Relaxed structures: P21/c Mg3P2O8(011) on P2/c ZnWO4(110)

2 cells of Mg3P2O8(011) on 3 of ZnWO4(110), with [100] along [001]; the film is strained by +0.7% and −4.2% in the plane and +1.9% along its normal. The learned potential PET-MAD placed the film on the substrate, for up to three pairs of terminations. DFT then relaxed up to 6 Å on each side of the interface, with the rest of the substrate held and the rest of the film rigid, and the same atoms of each slab alone.

The interface (48 Mg, 248 O, 32 P, 30 W and 30 Zn atoms), relaxed in r2SCAN+rVV10:
388
Lattice="4.9083 0 0 -0.1173 22.063 0 0 0 56" pbc="T T F"
O 3.623 1.726 6.513
O 3.584 9.08 6.513
O 3.545 16.434 6.513
O 4.23 4.654 6.745
O 4.191 12.009 6.745
O 4.152 19.363 6.745
W 3.602 3.131 7.516
W 3.563 10.486 7.516
W 3.524 17.84 7.516
Zn 4.062 6.286 7.612
Zn 4.023 13.64 7.612
Zn 3.984 20.995 7.612
O 1.924 3.531 7.912
O 1.885 10.886 7.912
O 1.845 18.24 7.912
O 0.621 0.104 8.025
O 0.582 7.458 8.025
O 0.542 14.812 8.025
O 4.44 2.743 9.085
O 2.832 6.388 9.126
O 4.401 10.097 9.085
O 2.793 13.742 9.126
O 4.362 17.451 9.085
O 2.753 21.097 9.126
W 1.319 0.027 9.652
Zn 1.225 3.642 9.73
W 1.28 7.381 9.652
Zn 1.186 10.996 9.73
W 1.241 14.736 9.652
Zn 1.147 18.35 9.73
O 2.056 1.621 9.913
O 0.33 5.458 9.881
O 2.017 8.975 9.913
O 0.291 12.812 9.881
O 1.978 16.329 9.913
O 0.252 20.166 9.881
O 4.673 0.314 10.722
O 4.634 7.668 10.722
O 4.595 15.023 10.722
O 2.959 4.178 10.781
O 2.92 11.532 10.781
O 2.881 18.887 10.781
Zn 3.753 2.11 10.952
W 3.726 5.77 11.009
Zn 3.714 9.464 10.952
W 3.687 13.124 11.009
Zn 3.675 16.819 10.952
W 3.647 20.479 11.009
O 2.172 6.737 11.482
O 2.133 14.091 11.482
O 2.094 21.446 11.482
O 0.536 3.071 11.66
O 0.497 10.425 11.66
O 0.458 17.779 11.66
O 4.481 5.665 12.623
O 4.442 13.02 12.623
O 4.403 20.374 12.623
O 2.838 1.991 12.775
O 2.798 9.345 12.775
O 2.759 16.7 12.775
W 1.286 2.974 13.281
Zn 1.266 6.631 13.297
W 1.247 10.329 13.281
Zn 1.227 13.985 13.297
W 1.207 17.683 13.281
Zn 1.188 21.339 13.297
O 0.384 1.063 13.535
O 2.027 4.592 13.502
O 0.344 8.418 13.535
O 1.988 11.946 13.502
O 0.305 15.772 13.535
O 1.949 19.301 13.502
O 4.642 3.277 14.344
O 4.603 10.631 14.344
O 4.564 17.985 14.344
O 2.96 7.103 14.377
O 2.92 14.457 14.377
O 2.881 21.811 14.377
W 3.74 1.366 14.598
Zn 3.72 5.064 14.581
W 3.701 8.72 14.598
Zn 3.681 12.418 14.581
W 3.662 16.075 14.598
Zn 3.642 19.772 14.581
O 2.188 2.349 15.104
O 2.149 9.703 15.104
O 2.11 17.058 15.104
O 0.505 6.029 15.256
O 0.466 13.383 15.256
O 0.427 20.738 15.256
O 4.481 1.265 16.228
O 4.442 8.619 16.228
O 4.403 15.973 16.228
O 2.798 4.945 16.38
O 2.759 12.299 16.38
O 2.72 19.654 16.38
Zn 1.266 2.23 16.903
W 1.247 5.928 16.886
Zn 1.227 9.585 16.903
W 1.208 13.282 16.886
Zn 1.188 16.939 16.903
W 1.168 20.637 16.886
O 2.027 0.191 17.107
O 0.344 4.017 17.14
O 1.988 7.546 17.107
O 0.305 11.372 17.14
O 1.949 14.9 17.107
O 0.266 18.726 17.14
O 4.603 6.23 17.949
O 4.564 13.585 17.949
O 4.525 20.939 17.949
O 2.96 2.702 17.982
O 2.92 10.056 17.982
O 2.881 17.411 17.982
Zn 3.72 0.663 18.187
W 3.701 4.32 18.204
Zn 3.681 8.018 18.187
W 3.662 11.674 18.204
Zn 3.642 15.372 18.187
W 3.623 19.028 18.204
O 2.149 5.303 18.709
O 2.11 12.657 18.709
O 2.071 20.012 18.709
O 0.505 1.629 18.862
O 0.466 8.983 18.862
O 0.427 16.337 18.862
O 4.431 4.224 19.842
O 4.443 11.572 19.813
O 4.38 18.937 19.821
O 2.826 0.541 19.988
O 2.786 7.89 20.015
O 2.704 15.266 19.96
W 1.285 1.489 20.467
W 1.236 8.865 20.468
Zn 1.198 12.583 20.514
W 1.167 16.251 20.483
Zn 1.182 19.874 20.549
Zn 1.206 5.117 20.592
O 1.995 3.119 20.746
O 1.98 10.466 20.657
O 0.266 14.333 20.749
O 1.942 17.85 20.703
O 0.281 6.955 20.78
O 0.282 21.661 20.761
O 2.875 13.025 21.53
O 4.523 16.543 21.55
O 4.658 1.794 21.578
O 4.648 9.204 21.644
Zn 3.737 11.035 21.646
O 2.872 20.369 21.612
O 2.875 5.636 21.659
Zn 3.748 3.573 21.832
W 3.639 7.219 21.847
W 3.607 14.642 21.792
Zn 3.622 18.363 21.789
W 3.664 21.959 21.884
O 2.102 8.271 22.34
O 2.047 15.633 22.298
O 2.231 0.881 22.354
O 0.496 11.882 22.442
O 0.442 19.101 22.493
O 0.434 4.617 22.623
O 2.913 10.999 23.394
O 4.206 14.537 23.438
O 4.356 7.234 23.472
O 4.434 21.803 23.457
O 2.897 3.557 23.602
Zn 0.633 8.754 23.578
O 2.927 18.449 23.688
W 1.426 11.707 23.981
Zn 1.056 15.213 23.983
W 1.199 18.573 24.046
Zn 1.289 0.709 24.05
W 1.249 3.923 24.11
O 1.57 13.427 24.421
O 0.451 2.39 24.459
O 0.366 10.268 24.66
O 0.716 16.949 24.672
O 0.915 19.835 25.221
O 1.315 4.881 25.605
O 2.091 0.188 25.684
O 2.128 11.341 25.94
O 2.561 2.46 26.735
Mg 0.473 10.434 26.703
Mg 0.453 21.24 26.659
P 2.635 0.969 26.949
O 2.598 13.598 26.957
O 4.079 0.521 27.224
P 2.642 12.112 27.199
Mg 1.906 4.115 27.448
O 4.089 11.693 27.452
O 0.102 8.796 27.583
O -0.084 19.722 27.714
Mg 2.029 14.989 28.02
O 1.702 0.424 28.057
O 1.705 11.575 28.288
O 0.358 3.193 28.564
O 3.395 4.916 28.626
O 0.914 5.567 28.638
O 0.299 14.243 28.706
O 3.46 16.094 28.684
O 0.992 16.573 28.773
Mg 0.092 1.153 29.113
P 4.796 4.537 29.141
P 0.152 8.75 29.1
P 0.123 19.804 29.202
Mg 0.029 12.141 29.285
P 4.797 15.621 29.251
Mg 2.474 6.559 29.401
Mg 2.504 17.728 29.459
O 1.578 8.401 29.556
O 1.597 19.506 29.556
O 4.07 7.742 29.713
O 4.62 10.108 29.745
O 4.603 21.184 29.783
O 4.121 18.794 29.948
O 3.417 1.77 30.352
O 3.31 12.877 30.356
Mg 2.966 9.322 30.584
Mg 2.954 20.429 30.634
O 4.776 4.516 30.696
O 4.698 15.559 30.782
O 1.002 1.748 30.995
O 0.906 12.744 31.07
P 2.405 1.359 31.428
O 2.307 6.23 31.365
P 2.338 12.384 31.444
O 2.248 17.249 31.369
O 2.397 10.867 31.641
O 2.293 21.905 31.67
Mg 4.512 2.829 31.775
Mg 4.433 13.864 31.829
Mg 0.67 5.52 32.24
Mg 0.611 16.552 32.24
O 2.764 8.493 32.413
O 2.706 19.524 32.413
P 2.79 6.977 32.63
P 2.731 18.009 32.63
O 2.872 2.058 32.736
O 2.813 13.09 32.736
O 4.204 6.605 33.031
O 4.145 17.637 33.031
O 0.396 3.853 33.276
O 0.337 14.884 33.276
Mg 2.158 10.005 33.438
Mg 2.099 21.037 33.438
O 1.808 6.527 33.715
O 1.75 17.558 33.715
O 0.535 9.155 34.291
O 0.477 20.187 34.291
O 1.121 0.496 34.359
O 1.062 11.528 34.359
O 3.565 10.847 34.463
O 3.506 21.879 34.463
P 0.433 3.79 34.808
P 0.375 14.821 34.808
Mg 2.734 1.627 34.852
Mg 0.25 7.143 34.851
P 0.069 10.496 34.898
Mg 2.675 12.659 34.852
Mg 0.192 18.175 34.851
P 0.01 21.528 34.898
O 1.846 3.439 35.239
O 1.788 14.47 35.239
O 4.347 2.758 35.344
O 4.289 13.789 35.344
O 4.873 5.131 35.411
O 4.814 16.163 35.411
O 3.602 7.758 35.989
O 3.543 18.79 35.989
Mg 3.252 4.28 36.266
Mg 3.194 15.312 36.266
O 0.102 10.432 36.43
O 0.044 21.464 36.43
O 1.204 7.681 36.672
O 1.145 18.712 36.672
O 2.592 1.197 36.967
O 2.534 12.229 36.967
P 2.618 7.309 37.072
P 2.559 18.34 37.072
O 2.647 5.793 37.293
O 2.588 16.825 37.293
Mg 4.739 8.764 37.466
Mg 4.68 19.795 37.466
Mg 0.969 0.442 37.864
Mg 0.91 11.473 37.864
O 3.063 3.414 38.038
O 3.005 14.445 38.038
P 3.088 1.898 38.255
P 3.03 12.93 38.255
O 3.112 8.011 38.36
O 3.054 19.042 38.36
O 4.503 1.526 38.655
O 4.444 12.558 38.655
O 0.636 9.805 38.9
O 0.578 20.837 38.9
Mg 2.456 4.926 39.063
Mg 2.398 15.958 39.063
O 2.107 1.448 39.34
O 2.049 12.479 39.34
O 0.834 4.077 39.916
O 0.776 15.108 39.916
O 1.361 6.449 39.984
O 1.302 17.48 39.984
O 3.864 5.768 40.088
O 3.805 16.8 40.088
P 0.674 9.742 40.432
P 0.615 20.774 40.432
Mg 0.549 2.064 40.476
P 0.367 5.417 40.523
Mg 2.974 7.58 40.476
Mg 0.491 13.096 40.476
P 0.309 16.449 40.523
Mg 2.916 18.611 40.476
O 2.087 9.392 40.864
O 2.028 20.423 40.864
O 0.264 0.052 41.036
O 4.588 8.71 40.969
O 0.205 11.084 41.036
O 4.529 19.742 40.969
O 3.901 2.679 41.614
O 3.842 13.711 41.614
Mg 3.493 10.233 41.891
Mg 3.434 21.264 41.891
O 0.402 5.354 42.055
O 0.343 16.385 42.055
O 1.503 2.602 42.297
O 1.444 13.633 42.297
O 2.833 7.15 42.592
O 2.774 18.181 42.592
P 2.917 2.23 42.697
P 2.858 13.261 42.697
O 2.945 0.715 42.917
O 2.887 11.746 42.917
Mg 0.13 3.685 43.09
Mg 0.071 14.716 43.09
Mg 1.226 6.374 43.517
Mg 1.167 17.406 43.517
O 3.27 9.371 43.676
O 3.211 20.402 43.676
P 3.334 7.852 43.882
P 3.275 18.883 43.882
O 3.399 2.98 43.962
O 3.341 14.011 43.962
O 4.767 7.508 44.254
O 4.708 18.54 44.254
O 0.936 4.673 44.566
O 0.878 15.705 44.566
Mg 2.691 10.889 44.747
Mg 2.632 21.921 44.747
O 2.367 7.367 44.973
O 2.308 18.399 44.973
O 1.625 1.467 45.622
O 1.055 10.123 45.598
O 1.566 12.498 45.622
O 0.997 21.154 45.598
O 4.136 0.782 45.781
O 4.077 11.814 45.781
Mg 3.231 2.587 45.918
Mg 3.172 13.618 45.918
P 0.888 4.668 46.105
Mg 0.789 8.085 46.117
P 0.83 15.699 46.105
Mg 0.731 19.116 46.117
P 0.657 0.435 46.247
P 0.599 11.466 46.247
O 4.72 3.72 46.649
O 2.265 4.255 46.629
O 0.472 6.05 46.621
O 4.661 14.751 46.649
O 2.206 15.287 46.629
O 0.414 17.081 46.621
O 4.062 8.642 47.136
O 4.003 19.673 47.136
Mg 3.657 5.389 47.397
Mg 3.598 16.42 47.397
O 0.713 0.396 47.76
O 0.654 11.428 47.76
O 1.685 8.545 47.94
O 1.626 19.577 47.94
P 3.143 8.22 48.329
P 3.084 19.252 48.329
O 3.227 6.723 48.611
Mg 0.301 9.728 48.566
O 3.168 17.755 48.611
Mg 0.243 20.759 48.566
O 3.627 9.088 49.495
O 3.568 20.12 49.495

The strained slab of P21/c Mg3P2O8(011) alone (48 Mg, 128 O and 32 P atoms), relaxed in r2SCAN+rVV10:
208
Lattice="4.9083 0 0 -0.1173 22.063 0 0 0 38.4" pbc="T T F"
O 2.097 0.109 7.369
O 2.038 11.141 7.37
O 2.492 2.47 8.255
Mg 0.448 10.501 8.288
O 2.433 13.501 8.256
Mg 0.39 21.532 8.288
P 2.578 0.974 8.538
P 2.519 12.006 8.538
O 4.035 0.65 8.928
O 3.976 11.682 8.928
O 0.089 8.804 9.109
O 0.03 19.836 9.109
Mg 2.056 3.812 9.457
Mg 1.997 14.844 9.457
O 1.66 0.551 9.73
O 1.602 11.582 9.731
O 0.331 3.151 10.238
O 3.451 4.945 10.228
O 0.994 5.484 10.211
O 0.272 14.182 10.238
O 3.392 15.977 10.228
O 0.935 16.515 10.212
P 0.149 8.767 10.621
P 0.091 19.798 10.621
Mg 0.019 1.116 10.746
Mg -0.04 12.148 10.746
P 4.827 4.535 10.756
P 4.769 15.566 10.756
Mg 2.486 6.612 10.943
Mg 2.428 17.644 10.943
O 1.579 8.416 11.081
O 1.52 19.447 11.081
O 4.089 7.737 11.247
O 4.031 18.769 11.247
O 4.607 10.111 11.273
O 4.549 21.142 11.273
O 3.342 1.845 11.886
O 3.283 12.877 11.886
Mg 2.963 9.343 12.117
Mg 2.904 20.375 12.117
O 4.783 4.527 12.296
O 4.724 15.558 12.296
O 0.944 1.692 12.61
O 0.885 12.724 12.61
O 2.312 6.223 12.898
O 2.253 17.255 12.898
P 2.379 1.352 12.979
P 2.32 12.383 12.979
O 2.393 10.865 13.185
O 2.334 21.896 13.185
Mg 4.486 2.829 13.349
Mg 4.427 13.86 13.349
Mg 0.674 5.516 13.776
Mg 0.615 16.547 13.776
O 2.769 8.488 13.949
O 2.71 19.52 13.949
P 2.794 6.973 14.166
P 2.735 18.004 14.166
O 2.876 2.054 14.271
O 2.818 13.085 14.271
O 4.208 6.601 14.567
O 4.149 17.632 14.567
O 0.4 3.848 14.811
O 0.342 14.879 14.811
Mg 2.162 10.001 14.974
Mg 2.103 21.032 14.974
O 1.813 6.522 15.251
O 1.754 17.553 15.251
O 0.54 9.151 15.827
O 0.481 20.182 15.827
O 1.125 0.492 15.895
O 1.066 11.523 15.895
O 3.569 10.843 15.999
O 3.511 21.874 15.999
P 0.438 3.785 16.343
P 0.379 14.816 16.343
Mg 2.738 1.622 16.388
Mg 0.255 7.139 16.387
P 0.073 10.492 16.434
Mg 2.68 12.654 16.388
Mg 0.196 18.17 16.387
P 0.014 21.523 16.434
O 1.851 3.434 16.775
O 1.792 14.466 16.775
O 4.352 2.753 16.88
O 4.877 5.127 16.947
O 4.293 13.785 16.88
O 4.819 16.158 16.947
O 3.606 7.753 17.525
O 3.547 18.785 17.525
Mg 3.257 4.276 17.802
Mg 3.198 15.307 17.802
O 0.107 10.428 17.966
O 0.048 21.459 17.966
O 1.208 7.676 18.208
O 1.149 18.707 18.208
O 2.597 1.193 18.503
O 2.538 12.224 18.503
P 2.622 7.304 18.608
P 2.564 18.336 18.608
O 2.651 5.789 18.828
O 2.592 16.82 18.828
Mg 4.743 8.759 19.002
Mg 4.685 19.791 19.002
Mg 0.973 0.437 19.4
Mg 0.914 11.468 19.4
O 3.068 3.409 19.574
O 3.009 14.441 19.574
P 3.093 1.894 19.791
P 3.034 12.925 19.791
O 3.117 8.006 19.896
O 3.058 19.038 19.896
O 4.507 1.522 20.191
O 4.448 12.553 20.191
O 0.641 9.801 20.436
O 0.582 20.832 20.436
Mg 2.461 4.922 20.599
Mg 2.402 15.953 20.599
O 2.111 1.443 20.875
O 2.053 12.475 20.875
O 0.839 4.072 21.452
O 1.365 6.444 21.52
O 0.78 15.103 21.452
O 1.307 17.476 21.52
O 3.868 5.764 21.624
O 3.81 16.795 21.624
Mg 0.554 2.06 22.012
Mg 2.979 7.575 22.012
P 0.678 9.738 21.968
Mg 0.495 13.091 22.012
Mg 2.92 18.607 22.012
P 0.619 20.769 21.968
P 0.372 5.413 22.059
P 0.313 16.444 22.059
O 2.091 9.387 22.4
O 2.032 20.419 22.4
O 4.592 8.706 22.505
O 4.533 19.737 22.505
O 0.268 0.048 22.572
O 0.209 11.079 22.572
O 3.905 2.675 23.15
O 3.846 13.706 23.15
Mg 3.497 10.228 23.427
Mg 3.438 21.26 23.427
O 0.406 5.349 23.591
O 0.347 16.38 23.591
O 1.507 2.597 23.832
O 1.448 13.628 23.832
O 2.837 7.145 24.127
O 2.778 18.177 24.127
P 2.921 2.225 24.233
P 2.863 13.257 24.233
O 2.95 0.71 24.453
O 2.891 11.741 24.453
Mg 0.134 3.68 24.626
Mg 0.075 14.712 24.626
Mg 1.23 6.37 25.053
Mg 1.171 17.401 25.053
O 3.274 9.366 25.212
O 3.216 20.398 25.212
P 3.338 7.847 25.418
P 3.279 18.879 25.418
O 3.404 2.975 25.498
O 3.345 14.007 25.498
O 4.771 7.504 25.79
O 4.712 18.535 25.79
O 0.941 4.669 26.102
O 0.882 15.7 26.102
Mg 2.695 10.884 26.283
Mg 2.637 21.916 26.283
O 2.371 7.363 26.509
O 2.312 18.394 26.509
O 1.06 10.118 27.134
O 1.001 21.15 27.134
O 1.629 1.462 27.157
O 1.571 12.494 27.157
O 4.14 0.778 27.317
O 4.082 11.809 27.317
Mg 3.235 2.582 27.454
Mg 3.177 13.613 27.454
P 0.893 4.663 27.641
P 0.834 15.694 27.641
Mg 0.794 8.08 27.653
Mg 0.735 19.112 27.653
P 0.662 0.43 27.783
P 0.603 11.462 27.783
O 4.724 3.715 28.185
O 2.269 4.251 28.165
O 0.477 6.045 28.156
O 4.665 14.747 28.185
O 2.21 15.282 28.165
O 0.418 17.077 28.156
O 4.066 8.637 28.672
O 4.007 19.669 28.672
Mg 3.661 5.384 28.933
Mg 3.603 16.416 28.933
O 0.717 0.391 29.296
O 0.658 11.423 29.296
O 1.689 8.541 29.476
O 1.63 19.572 29.476
P 3.147 8.216 29.865
P 3.088 19.247 29.865
O 3.231 6.719 30.147
Mg 0.306 9.723 30.102
O 3.172 17.75 30.147
Mg 0.247 20.755 30.102
O 3.631 9.084 31.031
O 3.573 20.115 31.031

The interface (48 Mg, 248 O, 32 P, 30 W and 30 Zn atoms), relaxed in r2SCAN+rVV10:
388
Lattice="4.9083 0 0 -0.1173 22.063 0 0 0 56" pbc="T T F"
O 0.732 0.321 6.579
O 0.693 7.675 6.579
O 0.654 15.029 6.579
O 2.896 6.488 7.809
O 2.857 13.842 7.809
O 2.818 21.197 7.809
W 1.414 0.09 8.109
W 1.375 7.445 8.109
W 1.336 14.799 8.109
O 2.092 1.824 8.46
O 0.524 5.501 8.495
O 2.053 9.178 8.46
O 0.485 12.855 8.495
O 2.014 16.533 8.46
O 0.446 20.21 8.495
Zn 1.428 3.778 8.689
Zn 1.389 11.132 8.689
Zn 1.35 18.486 8.689
O 4.75 0.366 9.293
O 3.229 4.178 9.297
O 4.711 7.72 9.293
O 3.19 11.533 9.297
O 4.672 15.074 9.293
O 3.151 18.887 9.297
W 3.821 5.893 9.581
W 3.782 13.248 9.581
W 3.743 20.602 9.581
Zn 3.701 2.008 9.666
Zn 3.662 9.362 9.666
Zn 3.622 16.717 9.666
O 2.308 6.775 10.199
O 2.269 14.13 10.199
O 2.23 21.484 10.199
O 0.533 3.026 10.315
O 0.494 10.38 10.315
O 0.455 17.735 10.315
O 4.551 5.697 11.224
O 4.512 13.051 11.224
O 4.473 20.406 11.224
O 2.831 1.99 11.441
O 2.792 9.345 11.441
O 2.753 16.699 11.441
Zn 1.294 6.643 11.899
Zn 1.255 13.997 11.899
Zn 1.216 21.351 11.899
W 1.282 2.971 11.959
W 1.243 10.326 11.959
W 1.204 17.68 11.959
O 2.044 4.571 12.147
O 2.005 11.925 12.147
O 1.966 19.279 12.147
O 0.377 1.061 12.201
O 0.338 8.416 12.201
O 0.299 15.77 12.201
O 4.642 3.277 12.999
O 2.96 7.103 13.031
O 4.603 10.631 12.999
O 2.92 14.457 13.031
O 4.564 17.985 12.999
O 2.881 21.811 13.031
Zn 3.72 5.064 13.236
Zn 3.681 12.418 13.236
Zn 3.642 19.772 13.236
W 3.74 1.366 13.253
W 3.701 8.72 13.253
W 3.662 16.075 13.253
O 2.188 2.349 13.758
O 2.149 9.703 13.758
O 2.11 17.058 13.758
O 0.505 6.029 13.911
O 0.466 13.383 13.911
O 0.427 20.738 13.911
O 4.481 1.265 14.883
O 4.442 8.619 14.883
O 4.403 15.973 14.883
O 2.798 4.945 15.035
O 2.759 12.299 15.035
O 2.72 19.654 15.035
W 1.247 5.928 15.54
W 1.208 13.282 15.54
W 1.168 20.637 15.54
Zn 1.266 2.23 15.557
Zn 1.227 9.585 15.557
Zn 1.188 16.939 15.557
O 2.027 0.191 15.762
O 0.344 4.017 15.795
O 1.988 7.546 15.762
O 0.305 11.372 15.795
O 1.949 14.9 15.762
O 0.266 18.726 15.795
O 2.96 2.702 16.637
O 4.603 6.23 16.604
O 2.92 10.056 16.637
O 4.564 13.585 16.604
O 2.881 17.411 16.637
O 4.525 20.939 16.604
Zn 3.72 0.663 16.841
Zn 3.681 8.018 16.841
Zn 3.642 15.372 16.841
W 3.701 4.32 16.858
W 3.662 11.674 16.858
W 3.623 19.028 16.858
O 2.149 5.303 17.364
O 2.11 12.657 17.364
O 2.071 20.012 17.364
O 0.505 1.629 17.516
O 0.466 8.983 17.516
O 0.427 16.337 17.516
O 4.442 4.219 18.488
O 4.403 11.573 18.488
O 4.364 18.927 18.488
O 2.798 0.544 18.64
O 2.759 7.899 18.64
O 2.72 15.253 18.64
W 1.247 1.528 19.146
W 1.208 8.882 19.146
W 1.168 16.236 19.146
Zn 1.227 5.184 19.163
Zn 1.188 12.538 19.163
Zn 1.149 19.893 19.163
O 1.988 3.145 19.367
O 0.305 6.971 19.4
O 1.949 10.499 19.367
O 0.266 14.325 19.4
O 1.91 17.854 19.367
O 0.227 21.68 19.4
O 4.542 9.188 20.141
O 4.614 1.824 20.23
O 2.883 5.671 20.238
O 4.539 16.534 20.226
O 2.898 13.02 20.254
O 2.847 20.389 20.286
W 3.633 7.282 20.393
Zn 3.628 3.608 20.483
Zn 3.707 10.987 20.462
W 3.644 14.621 20.466
Zn 3.585 18.29 20.525
W 3.602 21.99 20.489
O 2.087 8.261 20.943
O 2.159 0.905 20.972
O 2.084 15.595 20.964
O 0.359 4.587 21.082
O 0.477 12.022 21.121
O 0.365 19.24 21.18
O 4.353 7.255 22.05
O 4.365 14.52 22.117
O 2.57 3.538 22.193
O 2.707 10.836 22.178
O 4.324 21.942 22.166
O 2.628 18.078 22.279
O 0.094 10.007 22.602
Zn 1.216 1.03 22.71
Zn 1.074 8.259 22.708
W 1.033 4.489 22.754
W 1.168 11.731 22.784
Zn 1.29 15.531 22.766
W 1.127 19.055 22.802
O 1.675 6.164 22.976
O 0.119 2.656 23.087
O 1.772 20.73 23.08
O 1.72 13.451 23.18
O 0.289 17.152 23.189
Zn 3.442 6.621 23.706
O 4.326 4.923 23.76
O 2.685 8.472 23.823
Zn 3.55 13.764 23.813
O 4.425 11.987 23.911
O 4.489 19.33 23.869
Zn 3.502 21.232 23.886
O 2.744 1.335 23.961
W 3.7 10.029 24.019
O 2.924 15.757 24.039
W 3.424 3.03 24.182
W 3.611 17.482 24.332
O 1.909 10.882 24.385
O 1.9 3.989 24.516
O 0.073 8.88 24.713
O 2.128 18.559 24.706
O 4.058 3.144 25.78
O 3.442 20.981 25.757
O 4.264 17.286 25.887
O 3.438 10.191 25.992
Mg 1.48 9.371 26.106
Mg 1.955 19.809 26.447
O 3.971 12.531 26.664
O 4.253 1 27.026
P 4.07 11.08 27.134
P 4.113 21.573 27.068
O 0.653 21.084 27.164
O 1.715 7.879 27.348
O 0.631 10.683 27.289
O 1.621 18.373 27.629
Mg 3.727 2.674 27.696
Mg 3.571 13.777 27.998
O 3.217 21.003 28.17
O 3.285 10.719 28.357
O 1.999 1.931 28.562
O 2.618 4.29 28.562
O 1.823 13.072 28.65
O 0.091 14.894 28.635
O 0.177 3.717 28.67
O 2.539 15.39 28.697
P 1.736 7.708 28.857
P 1.58 3.304 29.119
P 1.722 18.537 29.124
Mg 1.603 21.889 29.092
Mg 1.533 11.011 29.184
P 1.437 14.451 29.198
Mg 4.092 5.427 29.278
O 0.74 6.652 29.4
O 3.143 7.296 29.35
Mg 4.068 16.521 29.371
O 1.268 9.005 29.596
O 3.169 18.266 29.564
O 1.254 19.918 29.675
O 0.784 17.55 29.854
O 0.134 0.583 30.282
O -0.012 11.75 30.301
Mg 4.547 8.164 30.45
Mg 4.541 19.208 30.551
O 1.591 3.295 30.667
O 1.372 14.4 30.728
O 2.624 0.505 30.946
O 2.495 11.567 31.028
O 3.941 5.08 31.273
O 3.873 16.062 31.305
P 4.042 0.158 31.367
P 3.933 11.219 31.377
O 4.013 9.695 31.557
O 3.962 20.709 31.61
Mg 1.253 1.618 31.724
Mg 1.127 12.698 31.766
Mg 2.301 4.34 32.17
Mg 2.242 15.371 32.17
O 4.396 7.312 32.344
O 4.337 18.344 32.344
P 4.421 5.797 32.56
P 4.362 16.828 32.56
O 4.503 0.878 32.666
O 4.444 11.909 32.666
O 0.926 5.425 32.961
O 0.868 16.456 32.961
O 2.027 2.672 33.206
O 1.969 13.704 33.206
Mg 3.789 8.825 33.369
Mg 3.73 19.856 33.369
O 3.439 5.346 33.645
O 3.381 16.378 33.645
O 2.167 7.975 34.222
O 2.108 19.006 34.222
O 2.693 10.347 34.29
O 2.635 21.379 34.29
O 0.288 9.667 34.394
O 0.229 20.698 34.394
P 2.064 2.609 34.738
P 2.006 13.641 34.738
Mg 4.365 0.447 34.782
Mg 1.881 5.963 34.782
P 1.7 9.316 34.829
Mg 4.306 11.478 34.782
Mg 1.823 16.994 34.782
P 1.641 20.347 34.829
O 3.478 2.259 35.17
O 3.419 13.29 35.17
O 1.07 1.577 35.275
O 1.596 3.951 35.342
O 1.011 12.609 35.275
O 1.537 14.982 35.342
O 0.325 6.578 35.92
O 0.266 17.609 35.92
Mg 4.884 3.1 36.197
Mg 4.825 14.131 36.197
O 1.734 9.252 36.361
O 1.675 20.284 36.361
O 2.835 6.5 36.603
O 2.776 17.532 36.603
O 4.223 0.017 36.897
O 4.165 11.048 36.897
P 4.249 6.128 37.003
P 4.191 17.16 37.003
O 4.278 4.613 37.223
O 4.219 15.645 37.223
Mg 1.462 7.583 37.396
Mg 1.403 18.615 37.396
Mg 2.541 10.293 37.795
Mg 2.483 21.324 37.795
O 4.695 2.233 37.968
O 4.636 13.265 37.968
P 4.72 0.718 38.185
P 4.661 11.749 38.185
O 4.744 6.83 38.291
O 4.685 17.862 38.291
O 1.225 0.346 38.586
O 1.167 11.377 38.586
O 2.267 8.625 38.831
O 2.209 19.656 38.831
Mg 4.088 3.746 38.993
Mg 4.029 14.777 38.993
O 3.738 0.267 39.27
O 3.68 11.299 39.27
O 2.465 2.896 39.846
O 2.407 13.928 39.846
O 2.992 5.268 39.914
O 2.933 16.3 39.914
O 0.587 4.588 40.018
O 0.528 15.619 40.018
Mg 2.18 0.884 40.406
Mg 4.605 6.399 40.407
P 2.305 8.562 40.363
Mg 2.122 11.915 40.406
Mg 4.547 17.431 40.407
P 2.246 19.593 40.363
P 1.999 4.237 40.453
P 1.94 15.268 40.453
O 3.718 8.211 40.794
O 3.659 19.243 40.794
O 1.31 7.53 40.899
O 1.252 18.561 40.899
O 1.836 9.903 40.966
O 1.778 20.935 40.966
O 0.624 1.499 41.544
O 0.565 12.53 41.544
Mg 0.216 9.053 41.821
Mg 0.157 20.084 41.821
O 2.033 4.173 41.985
O 1.974 15.205 41.985
O 3.134 1.421 42.227
O 3.075 12.453 42.227
O 4.464 5.969 42.522
O 4.405 17.001 42.522
P 4.548 1.049 42.627
P 4.49 12.081 42.627
O 4.518 10.566 42.848
O 4.459 21.597 42.848
Mg 1.761 2.504 43.021
Mg 1.702 13.536 43.021
Mg 2.857 5.194 43.448
Mg 2.798 16.225 43.448
O -0.007 8.19 43.606
O -0.066 19.222 43.606
P 0.057 6.671 43.812
P -0.002 17.703 43.812
O 0.122 1.799 43.893
O 0.063 12.831 43.893
O 1.489 6.328 44.185
O 1.431 17.36 44.185
O 2.567 3.493 44.496
O 2.509 14.524 44.496
Mg 4.322 9.709 44.678
Mg 4.264 20.74 44.678
O 3.998 6.187 44.904
O 3.939 17.218 44.904
O 2.687 8.942 45.528
O 2.628 19.974 45.528
O 3.256 0.286 45.552
O 3.197 11.318 45.552
O 0.8 10.633 45.711
O 0.742 21.665 45.711
Mg 4.862 1.406 45.849
Mg 4.803 12.438 45.849
P 2.519 3.487 46.036
Mg 2.421 6.904 46.048
P 2.461 14.518 46.036
Mg 2.362 17.936 46.048
P 2.23 10.286 46.177
P 2.171 21.318 46.177
O 1.443 2.539 46.579
O 3.896 3.075 46.56
O 2.104 4.869 46.551
O 1.384 13.571 46.579
O 3.837 14.107 46.56
O 2.045 15.901 46.551
O 0.784 7.461 47.066
O 0.726 18.493 47.066
Mg 0.38 4.208 47.328
Mg 0.321 15.24 47.328
O 2.285 10.247 47.691
O 2.227 21.279 47.691
O 3.316 7.365 47.871
O 3.257 18.396 47.871
P 4.774 7.04 48.26
P 4.715 18.072 48.26
O 4.858 5.543 48.542
Mg 1.932 8.547 48.497
O 4.799 16.574 48.542
Mg 1.874 19.579 48.497
O 0.35 7.908 49.425
O 0.291 18.939 49.425
